Relaxed structures: Cmcm Fe3Al2Si4(010) on R-3m Bi2Se3(0001)

2 cells of Fe3Al2Si4(010) on 5 of Bi2Se3(0001), with [100] along [10-10]; the film is strained by +4.1% and −0.8% in the plane and −0.4% along its normal. The learned potential PET-MAD placed the film on the substrate, for up to three pairs of terminations. DFT then relaxed up to 6 Å on each side of the interface, with the rest of the substrate held and the rest of the film rigid, and the same atoms of each slab alone.

The interface (16 Al, 30 Bi, 24 Fe, 45 Se and 32 Si atoms), relaxed in r2SCAN+rVV10:
147
Lattice="0 7.1838 0 -10.3689 -3.5919 0 0 0 53.76" pbc="T T F"
Se -10.361 -3.585 6.666
Se -8.287 0.007 6.666
Se -4.139 0.007 6.666
Se -6.213 3.599 6.666
Se -2.066 3.599 6.666
Bi -8.289 -2.388 8.205
Bi -10.363 1.204 8.205
Bi -6.215 1.204 8.205
Bi -2.067 1.204 8.205
Bi -4.141 4.795 8.205
Se -10.364 -1.194 10.142
Se -6.216 -1.194 10.142
Se -8.29 2.398 10.142
Se -4.143 2.398 10.142
Se -2.069 5.99 10.142
Bi -8.295 0 12.061
Bi -4.148 0 12.061
Bi 0 0 12.061
Bi -6.221 3.592 12.061
Bi -2.074 3.592 12.061
Se -8.295 -2.395 13.619
Se -6.221 1.197 13.619
Se -2.074 1.197 13.619
Se -4.148 4.789 13.619
Se 0 4.789 13.619
Se -6.221 -1.197 16.366
Se -8.295 2.395 16.366
Se -4.148 2.395 16.366
Se 0 2.395 16.366
Se -2.074 5.986 16.366
Bi -8.295 0 17.925
Bi -4.148 0 17.925
Bi 0 0 17.925
Bi -6.221 3.592 17.925
Bi -2.074 3.592 17.925
Se -8.295 -2.395 19.86
Se -6.221 1.197 19.86
Se -2.074 1.197 19.86
Se -4.148 4.789 19.86
Se 0 4.789 19.86
Bi -6.221 -1.197 21.796
Bi -8.295 2.395 21.796
Bi -4.148 2.395 21.796
Bi 0 2.395 21.796
Bi -2.074 5.986 21.796
Se -8.295 0 23.354
Se -4.148 0 23.354
Se 0 0 23.354
Se -6.221 3.592 23.354
Se -2.074 3.592 23.354
Se -8.295 -2.395 26.101
Se -6.221 1.197 26.101
Se -2.074 1.197 26.101
Se -4.148 4.789 26.101
Se 0 4.789 26.101
Bi -6.221 -1.197 27.66
Bi -8.295 2.395 27.66
Bi -4.148 2.395 27.66
Bi 0 2.395 27.66
Bi -2.074 5.986 27.66
Se -4.147 -0.016 29.532
Se -6.226 3.565 29.543
Se -2.068 3.567 29.544
Se -10.19 -3.494 29.693
Se -8.474 0.099 29.694
Bi -8.087 -2.465 31.285
Bi -0.209 4.718 31.292
Bi -5.953 0.963 31.741
Bi -2.339 0.967 31.738
Bi -4.146 3.492 32.248
Se -8.196 2.341 32.825
Se -0.094 2.34 32.825
Se -5.989 -1.101 33.868
Se -2.295 6.085 33.865
Se -4.143 2.133 34.559
Al -7.988 -1.032 35.235
Al -7.955 2.561 35.24
Al -0.331 2.562 35.241
Al -0.297 6.152 35.235
Fe -9.309 -2.839 36.395
Fe -5.489 -0.976 36.365
Fe -9.346 0.753 36.395
Fe -5.437 2.479 36.44
Fe -2.847 2.48 36.439
Fe -2.795 6.206 36.364
Si -6.971 0.764 36.712
Si -1.314 0.764 36.712
Si -6.867 4.332 36.669
Si -1.417 4.333 36.669
Si -4.143 4.38 37.013
Si -4.141 0.716 37.348
Si -9.33 -1.044 37.712
Si -9.323 2.548 37.712
Si -6.58 -1.052 38.359
Si -6.605 2.547 38.405
Si -1.68 2.549 38.403
Si -1.705 6.134 38.36
Fe -4.141 -1.116 38.747
Fe -8.048 0.742 38.784
Fe -0.237 0.746 38.787
Fe -4.14 2.61 38.763
Fe -8.027 4.344 38.761
Fe -0.259 4.348 38.765
Al -5.569 0.743 39.863
Al -2.715 0.744 39.867
Al -5.591 4.347 39.88
Al -2.693 4.347 39.883
Si -9.33 -1.048 40.04
Si -9.328 2.544 40.04
Si -4.141 -1.046 41.135
Si -4.141 2.546 41.135
Al -7.877 0.73 41.248
Al -0.418 0.765 41.248
Al -7.877 4.322 41.248
Al -0.418 4.357 41.248
Fe -9.313 -1.047 42.337
Fe -9.313 2.544 42.337
Fe -5.43 0.746 42.371
Fe -2.837 0.753 42.391
Fe -5.43 4.338 42.371
Fe -2.837 4.345 42.391
Si -6.869 -1.054 42.724
Si -6.869 2.538 42.724
Si -1.395 2.552 42.769
Si -1.395 6.144 42.769
Si -4.127 -1.045 43.468
Si -4.127 2.546 43.468
Si -9.453 -2.843 43.677
Si -9.453 0.748 43.677
Si -6.541 0.746 44.414
Si -6.541 4.338 44.414
Si -1.722 0.752 44.464
Si -1.722 4.344 44.464
Fe -8.024 -1.047 44.736
Fe -8.024 2.545 44.736
Fe -4.156 0.752 44.775
Fe -0.255 2.546 44.763
Fe -4.156 4.344 44.775
Fe -0.255 6.138 44.763
Si -8.818 -2.842 45.928
Si -8.818 0.749 45.928
Al -5.597 -1.049 45.968
Al -5.597 2.543 45.968
Al -2.687 2.547 45.998
Al -2.687 6.139 45.998
Si -4.159 0.747 47.137
Si -4.159 4.339 47.137

The strained slab of Cmcm Fe3Al2Si4(010) alone (16 Al, 24 Fe and 32 Si atoms), relaxed in r2SCAN+rVV10:
72
Lattice="0 7.1838 0 -10.3689 -3.5919 0 0 0 25.6" pbc="T T F"
Al -7.948 -1.046 6.874
Al -7.948 2.546 6.874
Al -0.331 2.546 6.874
Al -0.331 6.138 6.874
Fe -9.323 -2.842 7.899
Fe -5.523 -1.046 7.939
Fe -9.323 0.75 7.899
Fe -5.523 2.546 7.939
Fe -2.752 2.546 7.94
Fe -2.752 6.138 7.94
Si -6.884 0.75 8.229
Si -1.391 0.751 8.231
Si -6.884 4.342 8.229
Si -1.391 4.343 8.231
Si -4.138 0.75 8.635
Si -4.138 4.342 8.635
Si -9.322 -1.046 9.254
Si -9.322 2.546 9.254
Si -6.564 -1.047 9.915
Si -6.564 2.545 9.915
Si -1.711 2.547 9.915
Si -1.711 6.139 9.915
Fe -4.136 -1.046 10.32
Fe -8.036 0.747 10.307
Fe -0.24 0.752 10.311
Fe -4.136 2.546 10.32
Fe -8.036 4.339 10.307
Fe -0.24 4.344 10.311
Al -5.578 0.75 11.412
Al -2.698 0.75 11.416
Al -5.578 4.342 11.412
Al -2.698 4.342 11.416
Si -9.324 -1.047 11.58
Si -9.324 2.545 11.58
Si -4.137 -1.045 12.676
Si -4.137 2.547 12.676
Al -7.873 0.731 12.789
Al -0.414 0.766 12.789
Al -7.873 4.323 12.789
Al -0.414 4.358 12.789
Fe -9.309 -1.046 13.878
Fe -5.426 0.747 13.912
Fe -2.833 0.754 13.931
Fe -9.309 2.545 13.878
Fe -5.426 4.339 13.912
Fe -2.833 4.346 13.931
Si -6.865 -1.053 14.264
Si -6.865 2.539 14.264
Si -1.39 2.553 14.309
Si -1.39 6.145 14.309
Si -4.123 -1.044 15.009
Si -4.123 2.547 15.009
Si -9.449 -2.842 15.218
Si -9.449 0.749 15.218
Si -6.537 0.747 15.955
Si -1.717 0.753 16.005
Si -6.537 4.339 15.955
Si -1.717 4.345 16.005
Fe -8.019 -1.046 16.277
Fe -4.152 0.753 16.316
Fe -8.019 2.546 16.277
Fe -0.251 2.547 16.304
Fe -4.152 4.345 16.316
Fe -0.251 6.138 16.304
Si -8.814 -2.841 17.469
Al -5.592 -1.048 17.509
Si -8.814 0.75 17.469
Al -5.592 2.544 17.509
Al -2.683 2.548 17.539
Al -2.683 6.14 17.539
Si -4.155 0.748 18.678
Si -4.155 4.34 18.678

The interface (16 Al, 30 Bi, 24 Fe, 45 Se and 32 Si atoms), relaxed in r2SCAN+rVV10:
147
Lattice="0 7.1838 0 -10.3689 -3.5919 0 0 0 53.76" pbc="T T F"
Se -10.361 -3.585 7.1
Se -8.287 0.007 7.1
Se -4.139 0.007 7.1
Se -6.213 3.599 7.1
Se -2.066 3.599 7.1
Bi -8.289 -2.388 8.638
Bi -10.363 1.204 8.638
Bi -6.215 1.204 8.638
Bi -2.067 1.204 8.638
Bi -4.141 4.795 8.638
Se -10.364 -1.194 10.575
Se -6.216 -1.194 10.575
Se -8.29 2.398 10.575
Se -4.143 2.398 10.575
Se -2.069 5.99 10.575
Bi -8.295 0 12.494
Bi -4.148 0 12.494
Bi 0 0 12.494
Bi -6.221 3.592 12.494
Bi -2.074 3.592 12.494
Se -8.295 -2.395 14.053
Se -6.221 1.197 14.053
Se -2.074 1.197 14.053
Se -4.148 4.789 14.053
Se 0 4.789 14.053
Se -6.221 -1.197 16.799
Se -8.295 2.395 16.799
Se -4.148 2.395 16.799
Se 0 2.395 16.799
Se -2.074 5.986 16.799
Bi -8.295 0 18.358
Bi -4.148 0 18.358
Bi 0 0 18.358
Bi -6.221 3.592 18.358
Bi -2.074 3.592 18.358
Se -8.295 -2.395 20.293
Se -6.221 1.197 20.293
Se -2.074 1.197 20.293
Se -4.148 4.789 20.293
Se 0 4.789 20.293
Bi -6.221 -1.197 22.229
Bi -8.295 2.395 22.229
Bi -4.148 2.395 22.229
Bi 0 2.395 22.229
Bi -2.074 5.986 22.229
Se -8.295 0 23.788
Se -4.148 0 23.788
Se 0 0 23.788
Se -6.221 3.592 23.788
Se -2.074 3.592 23.788
Se -8.295 -2.395 26.534
Se -6.221 1.197 26.534
Se -2.074 1.197 26.534
Se -4.148 4.789 26.534
Se 0 4.789 26.534
Bi -6.221 -1.197 28.093
Bi -8.295 2.395 28.093
Bi -4.148 2.395 28.093
Bi 0 2.395 28.093
Bi -2.074 5.986 28.093
Se -8.289 -0.017 30.003
Se -2.081 3.527 30.041
Se -6.224 3.585 30.002
Se -4.098 0.039 30.194
Se -0.058 0.016 30.23
Bi -8.348 -2.32 31.924
Bi -6.182 1.285 31.904
Bi -4.108 4.704 31.906
Bi -0.054 4.663 31.916
Bi -2.07 1.052 32.085
Se -6.081 -1.141 33.462
Se -8.446 2.431 33.459
Se -2.068 5.807 33.542
Se -10.09 -1.182 33.817
Se -4.432 2.448 33.772
Al -8.658 -1.06 35.932
Al -5.9 -1.07 35.942
Al -8.591 2.518 35.941
Al -5.827 2.519 35.924
Si -2.532 0.688 35.988
Si -1.603 4.364 35.973
Fe -7.237 0.725 37.093
Fe -7.245 4.313 37.107
Fe -3.342 -1.157 37.171
Fe -0.78 2.457 37.153
Fe -3.328 2.601 37.156
Fe -0.776 6.201 37.177
Si -9.604 -2.869 37.416
Si -9.709 0.738 37.39
Si -4.775 0.719 37.389
Si -4.884 4.319 37.413
Si -2.05 0.727 38.281
Si -2.053 4.319 38.274
Si -7.24 -1.068 38.445
Si -7.243 2.516 38.448
Si -9.992 -1.078 39.123
Si -4.504 -1.083 39.13
Si -9.98 2.531 39.133
Si -4.49 2.529 39.122
Fe -8.522 -2.863 39.527
Fe -8.542 0.721 39.497
Fe -5.937 0.727 39.494
Fe -5.963 4.31 39.526
Fe -2.054 2.524 39.609
Fe -2.057 6.112 39.609
Al -3.528 0.724 40.659
Al -0.591 0.726 40.676
Al -3.528 4.315 40.671
Al -0.589 4.316 40.665
Si -7.242 -1.073 40.789
Si -7.241 2.52 40.791
Si -2.061 2.519 41.894
Si -2.061 6.111 41.894
Al -8.706 -2.869 42.017
Al -8.706 0.723 42.017
Al -5.787 0.724 42.023
Al -5.787 4.316 42.023
Fe -7.228 -1.072 43.122
Fe -7.228 2.519 43.122
Fe -3.347 0.726 43.157
Fe -0.746 0.722 43.175
Fe -3.347 4.318 43.157
Fe -0.746 4.314 43.175
Si -9.671 -1.073 43.544
Si -4.785 -1.07 43.507
Si -9.671 2.519 43.544
Si -4.785 2.522 43.507
Si -2.038 2.522 44.206
Si -2.038 6.114 44.206
Si -7.359 0.723 44.464
Si -7.359 4.315 44.464
Si -4.463 0.728 45.215
Si -4.463 4.32 45.215
Si -9.99 -2.869 45.256
Si -9.99 0.723 45.256
Fe -8.546 -1.075 45.546
Fe -5.923 -1.066 45.522
Fe -8.546 2.517 45.546
Fe -5.923 2.526 45.522
Fe -2.066 0.726 45.561
Fe -2.066 4.318 45.561
Al -3.404 -1.069 46.595
Al -3.404 2.523 46.595
Al -0.682 2.519 46.618
Al -0.682 6.111 46.618
Si -6.733 0.729 46.719
Si -6.733 4.321 46.719

The strained slab of Cmcm Fe3Al2Si4(010) alone (16 Al, 24 Fe and 32 Si atoms), relaxed in r2SCAN+rVV10:
72
Lattice="0 7.1838 0 -10.3689 -3.5919 0 0 0 24" pbc="T T F"
Si -2.605 0.703 6.583
Si -1.524 4.294 6.591
Al -8.623 -1.084 6.744
Al -5.861 -1.083 6.744
Al -8.623 2.489 6.744
Al -5.862 2.489 6.744
Fe -7.24 0.703 7.721
Fe -7.241 4.295 7.743
Fe -0.745 2.425 7.785
Fe -3.365 2.575 7.783
Fe -3.365 6.015 7.782
Fe -0.745 6.164 7.784
Si -9.624 -2.889 8.109
Si -9.743 0.703 8.095
Si -4.74 0.703 8.095
Si -4.859 4.295 8.108
Si -2.038 0.703 8.886
Si -2.071 4.295 8.897
Si -7.24 -1.089 9.126
Si -7.241 2.495 9.126
Si -9.986 -1.102 9.799
Si -4.494 -1.102 9.797
Si -9.986 2.507 9.799
Si -4.494 2.507 9.797
Fe -8.544 0.703 10.144
Fe -5.936 0.703 10.143
Fe -8.521 -2.889 10.179
Fe -2.055 2.496 10.232
Fe -5.959 4.294 10.177
Fe -2.055 6.094 10.232
Al -3.513 0.703 11.308
Al -0.603 0.702 11.329
Al -3.511 4.295 11.324
Al -0.603 4.294 11.312
Si -7.239 -1.095 11.452
Si -7.239 2.5 11.452
Si -2.059 2.498 12.541
Si -2.059 6.09 12.541
Al -8.704 -2.89 12.664
Al -8.704 0.702 12.664
Al -5.785 0.703 12.67
Al -5.785 4.295 12.67
Fe -7.226 -1.093 13.769
Fe -3.345 0.705 13.803
Fe -0.744 0.701 13.822
Fe -7.226 2.498 13.769
Fe -3.345 4.297 13.803
Fe -0.744 4.292 13.822
Si -9.669 -1.094 14.191
Si -4.783 -1.091 14.153
Si -9.669 2.498 14.191
Si -4.783 2.501 14.153
Si -2.036 2.501 14.853
Si -2.036 6.093 14.853
Si -7.357 0.702 15.111
Si -7.357 4.294 15.111
Si -9.988 -2.89 15.902
Si -9.988 0.702 15.902
Si -4.461 0.707 15.862
Si -4.461 4.299 15.862
Fe -8.543 -1.096 16.193
Fe -5.921 -1.087 16.169
Fe -2.064 0.705 16.208
Fe -8.543 2.496 16.193
Fe -5.921 2.505 16.169
Fe -2.064 4.297 16.208
Al -3.402 -1.09 17.242
Al -3.402 2.502 17.242
Al -0.68 2.498 17.265
Al -0.68 6.09 17.265
Si -6.731 0.708 17.366
Si -6.731 4.3 17.366

The interface (16 Al, 30 Bi, 24 Fe, 45 Se and 32 Si atoms), relaxed in r2SCAN+rVV10:
147
Lattice="0 7.1838 0 -10.3689 -3.5919 0 0 0 53.76" pbc="T T F"
Se -10.361 -3.585 7.162
Se -8.287 0.007 7.162
Se -4.139 0.007 7.162
Se -6.213 3.599 7.162
Se -2.066 3.599 7.162
Bi -8.289 -2.388 8.701
Bi -10.363 1.204 8.701
Bi -6.215 1.204 8.701
Bi -2.067 1.204 8.701
Bi -4.141 4.795 8.701
Se -10.364 -1.194 10.637
Se -6.216 -1.194 10.637
Se -8.29 2.398 10.637
Se -4.143 2.398 10.637
Se -2.069 5.99 10.637
Bi -8.295 0 12.556
Bi -4.148 0 12.556
Bi 0 0 12.556
Bi -6.221 3.592 12.556
Bi -2.074 3.592 12.556
Se -8.295 -2.395 14.115
Se -6.221 1.197 14.115
Se -2.074 1.197 14.115
Se -4.148 4.789 14.115
Se 0 4.789 14.115
Se -6.221 -1.197 16.862
Se -8.295 2.395 16.862
Se -4.148 2.395 16.862
Se 0 2.395 16.862
Se -2.074 5.986 16.862
Bi -8.295 0 18.421
Bi -4.148 0 18.421
Bi 0 0 18.421
Bi -6.221 3.592 18.421
Bi -2.074 3.592 18.421
Se -8.295 -2.395 20.356
Se -6.221 1.197 20.356
Se -2.074 1.197 20.356
Se -4.148 4.789 20.356
Se 0 4.789 20.356
Bi -6.221 -1.197 22.291
Bi -8.295 2.395 22.291
Bi -4.148 2.395 22.291
Bi 0 2.395 22.291
Bi -2.074 5.986 22.291
Se -8.295 0 23.85
Se -4.148 0 23.85
Se 0 0 23.85
Se -6.221 3.592 23.85
Se -2.074 3.592 23.85
Se -8.295 -2.395 26.597
Se -6.221 1.197 26.597
Se -2.074 1.197 26.597
Se -4.148 4.789 26.597
Se 0 4.789 26.597
Bi -6.221 -1.197 28.156
Bi -8.295 2.395 28.156
Bi -4.148 2.395 28.156
Bi 0 2.395 28.156
Bi -2.074 5.986 28.156
Se -8.342 0.025 29.851
Se -6.183 3.604 30.031
Se -10.34 -3.577 30.116
Se -2.061 3.509 30.235
Se -4.066 -0.098 30.32
Bi -10.246 1.157 31.811
Bi -4.133 4.586 31.859
Bi -1.983 0.971 32.013
Bi -7.893 -1.818 32.491
Bi -6.425 1.005 32.557
Se -1.974 5.685 33.487
Se -10.236 -0.988 33.675
Se -9.184 3.001 33.896
Se -3.65 2.396 33.957
Se -4.955 -0.67 34.191
Si -7.639 1.565 34.886
Si -6.785 -2.109 34.958
Al -5.444 3.247 35.737
Al -9.067 -0.191 35.874
Si -2.633 1.814 36.12
Si -1.675 5.38 36.099
Al -8.861 3.58 36.244
Al -5.903 0.003 36.328
Fe -7.443 -1.776 37.196
Fe -7.339 1.777 37.189
Fe -3.485 -0.077 37.343
Fe -0.939 0.037 37.325
Fe -0.951 3.497 37.292
Fe -3.471 3.641 37.36
Si -9.874 1.729 37.59
Si -5.02 5.284 37.616
Si -9.804 -1.793 37.651
Si -4.842 1.8 37.688
Si -2.207 5.37 38.42
Si -2.199 1.771 38.458
Si -7.467 -0.009 38.593
Si -7.311 3.576 38.553
Si -4.651 -0.061 39.312
Si -10.143 -0.026 39.318
Si -10.127 3.564 39.297
Si -4.64 3.584 39.35
Fe -8.669 1.78 39.635
Fe -8.666 -1.824 39.681
Fe -6.133 -1.822 39.678
Fe -6.094 1.765 39.665
Fe -2.197 -0.036 39.762
Fe -2.186 3.581 39.767
Al -3.666 1.756 40.839
Al -0.718 1.763 40.845
Al -0.721 5.368 40.838
Al -3.658 5.368 40.857
Si -7.378 -0.028 40.969
Si -7.378 3.564 40.969
Si -2.191 -0.028 42.039
Si -2.191 3.564 42.039
Al -8.815 -1.824 42.199
Al -5.945 -1.822 42.197
Al -8.815 1.768 42.199
Al -5.945 1.77 42.197
Fe -7.38 -0.028 43.29
Fe -3.496 1.772 43.3
Fe -0.896 1.768 43.302
Fe -7.38 3.564 43.29
Fe -3.496 5.364 43.3
Fe -0.896 5.359 43.302
Si -9.807 -0.027 43.684
Si -4.953 -0.024 43.678
Si -9.807 3.565 43.684
Si -4.953 3.568 43.678
Si -2.197 -0.024 44.341
Si -2.197 3.568 44.341
Si -7.383 -1.823 44.91
Si -7.383 1.769 44.91
Si -10.13 -1.821 45.38
Si -10.13 1.771 45.38
Si -4.636 1.774 45.372
Si -4.636 5.365 45.372
Fe -8.764 -0.026 45.672
Fe -5.994 -0.023 45.666
Fe -2.197 1.773 45.685
Fe -8.764 3.566 45.672
Fe -5.994 3.569 45.666
Fe -2.197 5.365 45.685
Al -3.57 -0.022 46.712
Al -0.834 -0.025 46.715
Al -3.57 3.57 46.712
Al -0.834 3.567 46.715

The strained slab of Cmcm Fe3Al2Si4(010) alone (16 Al, 24 Fe and 32 Si atoms), relaxed in r2SCAN+rVV10:
72
Lattice="0 7.1838 0 -10.3689 -3.5919 0 0 0 25.6" pbc="T T F"
Si -7.341 -1.862 6.806
Si -7.341 1.73 6.806
Al -8.785 -0.081 7.985
Al -5.898 -0.081 7.986
Al -8.784 3.54 7.985
Al -5.898 3.541 7.985
Si -2.769 1.731 8.055
Si -1.553 5.321 8.06
Fe -3.469 -0.155 9.244
Fe -0.841 0.021 9.244
Fe -7.34 1.73 9.249
Fe -0.841 3.436 9.244
Fe -3.469 3.618 9.243
Fe -7.34 -1.862 9.301
Si -9.681 -1.863 9.582
Si -9.783 1.729 9.559
Si -4.898 1.73 9.56
Si -5 5.322 9.582
Si -2.143 1.73 10.342
Si -2.167 5.322 10.351
Si -7.34 -0.056 10.578
Si -7.341 3.515 10.578
Si -10.098 -0.076 11.255
Si -4.582 -0.075 11.256
Si -10.097 3.535 11.256
Si -4.582 3.536 11.256
Fe -8.641 1.729 11.635
Fe -6.04 1.73 11.635
Fe -8.618 -1.862 11.668
Fe -6.062 -1.862 11.668
Fe -2.155 -0.064 11.695
Fe -2.155 3.523 11.695
Al -3.629 1.73 12.791
Al -0.677 1.73 12.805
Al -3.631 5.322 12.805
Al -0.681 5.321 12.789
Si -7.338 -0.067 12.939
Si -7.338 3.525 12.939
Si -2.151 -0.067 14.009
Si -2.151 3.525 14.009
Al -8.775 -1.863 14.169
Al -5.906 -1.861 14.167
Al -8.775 1.729 14.169
Al -5.906 1.731 14.167
Fe -7.341 -0.067 15.26
Fe -3.457 1.733 15.27
Fe -0.857 1.729 15.272
Fe -7.341 3.525 15.26
Fe -3.457 5.325 15.27
Fe -0.857 5.321 15.272
Si -4.913 -0.063 15.648
Si -4.913 3.529 15.648
Si -9.767 -0.066 15.655
Si -9.767 3.526 15.655
Si -2.158 -0.063 16.311
Si -2.158 3.529 16.311
Si -7.343 -1.862 16.88
Si -7.343 1.73 16.88
Si -10.09 -1.86 17.35
Si -10.09 1.732 17.35
Si -4.596 1.735 17.342
Si -4.596 5.327 17.342
Fe -8.724 -0.065 17.642
Fe -5.955 -0.062 17.636
Fe -8.724 3.527 17.642
Fe -5.955 3.53 17.636
Fe -2.157 1.734 17.655
Fe -2.157 5.326 17.655
Al -3.53 -0.061 18.682
Al -0.794 -0.064 18.685
Al -3.53 3.531 18.682
Al -0.794 3.528 18.685
